Relaxed structures: Fm-3m LiBr(100) on P41212 MgAs4(100)

6 cells of LiBr(100) on 1 of MgAs4(100), with [001] along [010]; the film is strained by −0.8% and −2.9% in the plane and +1.5% along its normal. The learned potential PET-MAD placed the film on the substrate, for up to three pairs of terminations. DFT then relaxed up to 6 Å on each side of the interface, with the rest of the substrate held and the rest of the film rigid, and the same atoms of each slab alone.

The interface (72 As, 42 Br, 42 Li and 18 Mg atoms), relaxed in r2SCAN+rVV10:
174
Lattice="5.4005 0 0 0 15.8457 0 0 0 57.6" pbc="T T F"
As 3.163 13.802 7.004
Mg 1.707 11.593 7.208
As 2.862 9.39 7.724
As 0.354 0.22 8.247
As 4.816 12.487 8.207
As 2.418 14.98 9.01
Mg 1.173 8.073 9.268
As 5.264 2.165 9.375
As 3.48 10.894 9.549
As 4.889 5.956 9.689
As 0.485 13.808 9.989
As 1.848 3.292 10.231
As 0.074 10.016 10.626
As 3.167 7.163 10.898
Mg 4.325 0.043 10.98
As 0.377 4.742 11.592
Mg 1.678 11.896 11.616
As 2.805 1.98 12.033
As 4.465 8.673 12.342
As 3.265 13.885 12.486
As 2.162 5.942 12.73
As 0.946 0.746 12.966
As 2.577 9.904 13.144
As 5.04 12.63 13.552
Mg 3.766 3.961 13.672
Mg 1.066 7.923 14.24
As 2.34 15.1 14.36
As 5.277 1.98 14.768
As 3.646 11.138 14.946
As 4.862 5.942 15.182
As 0.538 13.865 15.43
As 1.754 3.215 15.667
As 0.124 9.903 15.844
As 3.061 7.177 16.252
Mg 4.334 0 16.372
Mg 1.634 11.884 16.94
As 0.361 4.708 17.061
As 2.824 1.981 17.468
As 4.455 8.669 17.646
As 3.238 13.865 17.883
As 2.162 5.942 18.13
As 0.946 0.746 18.367
As 2.577 9.904 18.545
As 5.04 12.63 18.952
Mg 3.766 3.961 19.073
Mg 1.066 7.923 19.64
As 2.34 15.1 19.761
As 5.277 1.98 20.169
As 3.646 11.138 20.346
As 4.862 5.942 20.583
As 0.538 13.865 20.83
As 1.754 3.215 21.067
As 0.124 9.903 21.245
As 3.061 7.177 21.653
Mg 4.334 0 21.773
Mg 1.634 11.884 22.341
As 0.361 4.708 22.461
As 2.824 1.981 22.869
As 4.455 8.669 23.046
As 3.238 13.865 23.283
As 2.162 5.942 23.531
As 0.946 0.746 23.767
As 2.577 9.904 23.945
As 5.04 12.63 24.353
Mg 3.766 3.961 24.473
Mg 1.066 7.923 25.041
As 2.34 15.1 25.161
As 5.277 1.98 25.569
As 3.646 11.138 25.747
As 4.883 5.95 25.988
As 0.554 13.843 26.232
As 1.772 3.21 26.38
As 0.086 9.873 26.688
As 3.073 7.129 27.128
Mg 4.375 15.84 27.107
Mg 1.594 11.818 27.714
As 0.475 4.73 27.826
As 2.807 1.883 28.096
As 4.486 8.604 28.513
As 3.073 13.931 28.72
As 2.194 5.938 29.054
As 0.829 1.007 29.176
As 2.494 9.684 29.426
Mg 3.88 3.834 29.478
As 5.035 12.755 29.645
As 3.01 11.681 30.475
As 2.096 15.251 30.552
As 0.235 2.539 30.958
As 0.238 14.043 31.575
Mg 4.262 0.543 31.796
Li 0.596 2.5 33.673
Br 3.149 2.23 33.88
Br 0.392 10.364 33.944
Br 0.405 5.059 33.973
Br 3.102 7.715 33.961
Li 0.462 12.966 34.081
Br 3.117 13.064 34.134
Li 3.11 5.125 34.196
Li 0.404 7.732 34.167
Li 3.088 10.36 34.198
Br 0.337 15.746 34.342
Li 2.902 15.551 34.608
Li 0.391 5.053 36.748
Li 3.094 7.711 36.735
Li 0.388 10.367 36.739
Br 3.095 5.058 36.801
Br 0.394 7.708 36.824
Br 3.091 10.338 36.84
Br 0.402 2.469 36.907
Br 0.398 12.994 36.881
Li 3.105 12.963 36.86
Li 3.11 2.445 36.952
Li 0.352 15.682 37.007
Br 3.072 15.653 37.034
Li 0.39 2.436 39.649
Br 3.091 2.436 39.649
Br 0.39 5.077 39.649
Li 3.091 5.077 39.649
Li 0.39 7.718 39.649
Br 3.091 7.718 39.649
Br 0.39 10.359 39.649
Li 3.091 10.359 39.649
Li 0.39 13 39.649
Br 3.091 13 39.649
Br 0.39 15.64 39.649
Li 3.091 15.64 39.649
Br 0.39 2.436 42.411
Li 3.091 2.436 42.411
Li 0.39 5.077 42.411
Br 3.091 5.077 42.411
Br 0.39 7.718 42.411
Li 3.091 7.718 42.411
Li 0.39 10.359 42.411
Br 3.091 10.359 42.411
Br 0.39 13 42.411
Li 3.091 13 42.411
Li 0.39 15.64 42.411
Br 3.091 15.64 42.411
Li 0.39 2.436 45.173
Br 3.091 2.436 45.173
Br 0.39 5.077 45.173
Li 3.091 5.077 45.173
Li 0.39 7.718 45.173
Br 3.091 7.718 45.173
Br 0.39 10.359 45.173
Li 3.091 10.359 45.173
Li 0.39 13 45.173
Br 3.091 13 45.173
Br 0.39 15.64 45.173
Li 3.091 15.64 45.173
Br 0.395 2.434 47.886
Br 3.095 5.075 47.886
Br 0.395 7.716 47.886
Br 3.095 10.357 47.886
Br 0.395 12.998 47.886
Br 3.095 15.639 47.886
Li 3.105 2.44 47.978
Li 0.405 5.081 47.978
Li 3.105 7.722 47.978
Li 0.405 10.363 47.978
Li 3.105 13.003 47.978
Li 0.405 15.644 47.978
Li 0.389 2.438 50.459
Li 3.09 5.079 50.459
Li 0.389 7.72 50.459
Li 3.09 10.361 50.459
Li 0.389 13.002 50.459
Li 3.09 15.643 50.459
Br 3.09 2.435 50.709
Br 0.39 5.076 50.709
Br 3.09 7.717 50.709
Br 0.39 10.358 50.709
Br 3.09 12.999 50.709
Br 0.39 15.64 50.709

The strained slab of Fm-3m LiBr(100) alone (42 Br and 42 Li atoms), relaxed in r2SCAN+rVV10:
84
Lattice="5.4005 0 0 0 15.8457 0 0 0 30.24" pbc="T T F"
Br 3.067 2.437 6.82
Br 0.367 5.075 6.818
Br 3.068 7.718 6.821
Br 0.368 10.36 6.817
Br 3.069 13.002 6.814
Br 0.368 15.642 6.815
Li 0.368 2.436 7.075
Li 3.063 5.074 7.078
Li 0.363 7.723 7.075
Li 3.061 10.363 7.074
Li 0.366 13.005 7.073
Li 3.039 15.651 7.067
Li 3.069 2.439 9.543
Li 0.365 5.084 9.533
Li 3.066 7.724 9.531
Li 0.365 10.362 9.535
Li 3.069 13.006 9.529
Li 0.363 15.644 9.53
Br 0.368 2.438 9.649
Br 0.367 7.72 9.647
Br 3.068 10.362 9.647
Br 0.368 13.003 9.648
Br 3.069 15.643 9.648
Br 3.067 5.079 9.65
Li 0.365 2.438 12.366
Br 3.066 2.438 12.366
Br 0.365 5.079 12.366
Li 3.066 5.079 12.366
Li 0.365 7.72 12.366
Br 3.066 7.72 12.366
Br 0.365 10.361 12.366
Li 3.066 10.361 12.366
Li 0.365 13.002 12.366
Br 3.066 13.002 12.366
Br 0.365 15.643 12.366
Li 3.066 15.643 12.366
Br 0.365 2.438 15.128
Li 3.066 2.438 15.128
Li 0.365 5.079 15.128
Br 3.066 5.079 15.128
Br 0.365 7.72 15.128
Li 3.066 7.72 15.128
Li 0.365 10.361 15.128
Br 3.066 10.361 15.128
Br 0.365 13.002 15.128
Li 3.066 13.002 15.128
Li 0.365 15.643 15.128
Br 3.066 15.643 15.128
Li 0.365 2.438 17.89
Br 3.066 2.438 17.89
Br 0.365 5.079 17.89
Li 3.066 5.079 17.89
Li 0.365 7.72 17.89
Br 3.066 7.72 17.89
Br 0.365 10.361 17.89
Li 3.066 10.361 17.89
Li 0.365 13.002 17.89
Br 3.066 13.002 17.89
Br 0.365 15.643 17.89
Li 3.066 15.643 17.89
Br 0.37 2.436 20.603
Br 3.07 5.077 20.603
Br 0.37 7.718 20.603
Br 3.07 10.359 20.603
Br 0.37 13 20.603
Br 3.07 15.641 20.603
Li 3.08 2.442 20.696
Li 0.379 5.083 20.696
Li 3.08 7.724 20.696
Li 0.379 10.365 20.696
Li 3.08 13.006 20.696
Li 0.379 15.647 20.696
Li 0.364 2.44 23.177
Li 3.065 5.081 23.177
Li 0.364 7.722 23.177
Li 3.065 10.363 23.177
Li 0.364 13.004 23.177
Li 3.065 15.645 23.177
Br 3.065 2.437 23.426
Br 0.365 5.078 23.426
Br 3.065 7.719 23.426
Br 0.365 10.36 23.426
Br 3.065 13.001 23.426
Br 0.365 15.642 23.426

The interface (72 As, 42 Br, 42 Li and 18 Mg atoms), relaxed in r2SCAN+rVV10:
174
Lattice="5.4005 0 0 0 15.8457 0 0 0 60.48" pbc="T T F"
As 2.732 2.511 7.927
Mg 4.222 0.405 8.006
As 3.221 13.855 8.415
As 1.204 1.001 8.965
As 4.999 12.583 9.495
Mg 3.665 3.809 10.03
As 2.402 15.122 10.319
As 5.34 1.953 10.805
As 3.64 11.221 10.981
As 4.871 5.984 11.097
As 0.599 13.863 11.319
As 1.708 3.222 11.765
As 0.035 9.971 11.762
As 3.026 7.196 12.142
Mg 4.367 15.784 12.293
Mg 1.687 11.908 12.842
As 0.295 4.761 13.022
As 2.847 1.95 13.462
As 4.453 8.678 13.549
As 3.256 13.863 13.824
As 2.162 5.942 14.056
As 0.946 0.746 14.293
As 2.577 9.904 14.47
As 5.04 12.63 14.878
Mg 3.766 3.961 14.998
Mg 1.066 7.923 15.566
As 2.34 15.1 15.686
As 5.277 1.98 16.094
As 3.646 11.138 16.272
As 4.862 5.942 16.509
As 0.538 13.865 16.756
As 1.754 3.215 16.993
As 0.124 9.903 17.171
As 3.061 7.177 17.578
Mg 4.334 0 17.699
Mg 1.634 11.884 18.266
As 0.361 4.708 18.387
As 2.824 1.981 18.794
As 4.455 8.669 18.972
As 3.238 13.865 19.209
As 2.162 5.942 19.456
As 0.946 0.746 19.693
As 2.577 9.904 19.871
As 5.04 12.63 20.278
Mg 3.766 3.961 20.399
Mg 1.066 7.923 20.967
As 2.34 15.1 21.087
As 5.277 1.98 21.495
As 3.646 11.138 21.672
As 4.862 5.942 21.909
As 0.538 13.865 22.156
As 1.754 3.215 22.393
As 0.124 9.903 22.571
As 3.061 7.177 22.979
Mg 4.334 0 23.099
Mg 1.634 11.884 23.667
As 0.361 4.708 23.787
As 2.824 1.981 24.195
As 4.455 8.669 24.373
As 3.238 13.865 24.609
As 2.162 5.942 24.857
As 0.946 0.746 25.094
As 2.577 9.904 25.271
As 5.04 12.63 25.679
Mg 3.766 3.961 25.799
Mg 1.066 7.923 26.367
As 2.34 15.1 26.487
As 5.277 1.98 26.895
As 3.646 11.138 27.073
As 4.872 5.915 27.341
As 0.563 13.854 27.553
As 1.733 3.241 27.818
As 0.146 9.927 27.905
As 3.007 7.097 28.372
Mg 4.348 15.802 28.471
Mg 1.661 11.926 29.081
As 0.342 4.678 29.264
As 4.426 8.658 29.614
As 2.783 2.086 29.733
As 3.318 13.874 30.032
As 1.145 0.564 30.234
As 2.237 5.839 30.313
As 2.645 9.936 30.561
As 5.089 12.577 31.106
Mg 1.012 8.013 31.326
As 2.404 15.127 31.909
As 3.827 10.882 32.454
As 0.614 13.815 32.95
As 5.378 9.303 33.335
Mg 1.472 11.379 33.716
Li 0.115 14.785 35.743
Br 0.144 1.547 35.912
Br 2.83 4.189 35.964
Li 5.355 9.377 35.986
Br 2.854 14.714 35.956
Br 0.128 6.782 36.063
Br 2.744 9.609 36.066
Br 0.209 12.12 36.143
Li 2.843 1.552 36.163
Li 0.127 4.167 36.204
Li 2.824 6.816 36.209
Li 3.015 12.208 36.499
Li 0.133 1.519 38.694
Li 2.826 4.195 38.717
Br 2.833 1.557 38.794
Br 0.127 4.172 38.831
Li 0.126 6.838 38.758
Br 2.824 6.841 38.827
Br 0.101 9.482 38.838
Li 2.787 9.479 38.816
Br 0.135 14.76 38.806
Li 2.829 14.797 38.756
Li 0.171 12.127 38.924
Br 2.852 12.14 38.947
Br 0.125 1.561 41.595
Li 2.825 1.561 41.595
Li 0.125 4.201 41.595
Br 2.825 4.201 41.595
Br 0.125 6.842 41.595
Li 2.825 6.842 41.595
Li 0.125 9.483 41.595
Br 2.825 9.483 41.595
Br 0.125 12.124 41.595
Li 2.825 12.124 41.595
Li 0.125 14.765 41.595
Br 2.825 14.765 41.595
Li 0.125 1.561 44.357
Br 2.825 1.561 44.357
Br 0.125 4.201 44.357
Li 2.825 4.201 44.357
Li 0.125 6.842 44.357
Br 2.825 6.842 44.357
Br 0.125 9.483 44.357
Li 2.825 9.483 44.357
Li 0.125 12.124 44.357
Br 2.825 12.124 44.357
Br 0.125 14.765 44.357
Li 2.825 14.765 44.357
Br 0.125 1.561 47.119
Li 2.825 1.561 47.119
Li 0.125 4.201 47.119
Br 2.825 4.201 47.119
Br 0.125 6.842 47.119
Li 2.825 6.842 47.119
Li 0.125 9.483 47.119
Br 2.825 9.483 47.119
Br 0.125 12.124 47.119
Li 2.825 12.124 47.119
Li 0.125 14.765 47.119
Br 2.825 14.765 47.119
Br 2.83 1.559 49.833
Br 0.13 4.2 49.833
Br 2.83 6.841 49.833
Br 0.13 9.482 49.833
Br 2.83 12.122 49.833
Br 0.13 14.763 49.833
Li 0.139 1.564 49.925
Li 2.839 4.205 49.925
Li 0.139 6.846 49.925
Li 2.839 9.487 49.925
Li 0.139 12.128 49.925
Li 2.839 14.769 49.925
Li 2.824 1.563 52.406
Li 0.124 4.204 52.406
Li 2.824 6.844 52.406
Li 0.124 9.485 52.406
Li 2.824 12.126 52.406
Li 0.124 14.767 52.406
Br 0.124 1.56 52.655
Br 2.825 4.201 52.655
Br 0.124 6.842 52.655
Br 2.825 9.482 52.655
Br 0.124 12.123 52.655
Br 2.825 14.764 52.655
